Tetragonal LaCoPtSi2 from first principles

This crystal was built from LaIrPtSi2 (P4/nmm; itself a constructed crystal) by replacing Ir by Co.

How was it computed?
Our DFT code relaxed the cell in r2SCAN, with our DFT code's soft PAW datasets, plane waves to 500 eV, Gaussian smearing of 0.1 eV. A copy was also relaxed with the hybrid HSE06 (our DFT code) and PBEsol (our DFT code).

Computing times, on virtual CPUs of a shared Intel Xeon server
Method | k-points | One run
r2SCAN (our DFT code) | 8×8×3 | 1.8 min on 4 CPUs
PBEsol (our DFT code) | 8×8×3 | 2 min on 2 CPUs
r2SCAN+rVV10 (our DFT code) | 8×8×3 | 85 s on 2 CPUs
HSE06 (our DFT code) | 8×8×3 | 2.7 min on 8 CPUs
HSE03 (our DFT code) | 8×8×3 | 2.7 min on 8 CPUs
PBEsol+DMFT (w2dynamics) | 8×8×4 | not given
One run is the wall time to compute the 10-atom cell from scratch, at fixed geometry with those k-points, plus any analysis of its bands, orbitals and charges, which differs between methods. DMFT's k-points and times are for primitive cells, which can have fewer atoms, and one run covers its bands and all the iterations of its loop.

r2SCAN tends to overstate a metal's moments. HSE06 tends to make a metal's bands too wide and its moments too large, so a GGA is often nearer to measurement. Bulk LaCoPtSi2 was computed with parallel spins. At its relaxed geometry under PBEsol, one antiparallel start ends within 15 meV per magnetic atom, so the true order is left open. That test may not hold for r2SCAN, which finds much larger moments.

Where are the atoms?
The crystal is tetragonal (P4/nmm). Its primitive cell in fractional coordinates:
a, b, c = 4.211, 4.211, 9.728 Å; α, β, γ = 90°, 90°, 90°
Si 0 0 0.5
Si 0.5 0.5 0.5
Si 0.5 0 0.8922
Si 0 0.5 0.1078
La 0.5 0 0.242
La 0 0.5 0.758
Co 0 0 0
Co 0.5 0.5 0
Pt 0.5 0 0.6268
Pt 0 0.5 0.3732

What is known of its stability?
At 0 K, PBEsol finds no imaginary vibration at the zone centre.

What does the calculation predict?
Property | Method and value
Formation energy (eV/atom) | r2SCAN gives −0.912, HSE06 gives −0.929, PBEsol gives −0.950
Spin moment per atom (μB) | r2SCAN gives 0.13, HSE06 gives 0.15, PBEsol gives 0.08
Volume per atom (Å³) | r2SCAN gives 17.25, HSE06 gives 17.14, PBEsol gives 16.81
Bulk modulus (GPa) | r2SCAN gives 138, PBEsol gives 148

It has no band gap in r2SCAN, and the states at the Fermi level are mainly Co d, Si p and La d. It has none in HSE06 or HSE03 either. VdW-DF2 in the program VASP disagrees on the volume per atom, giving 18.78 Å³. Dynamical mean-field theory (PBEsol+DMFT in w2dynamics; U = 7.3 eV and J = 0.88 eV on Co d; no 4f states) describes the paramagnet at 600 K. Such results depend on U and J. The paramagnet is a Fermi liquid. It has a mass enhancement of 1.5 and no large unscreened d moment.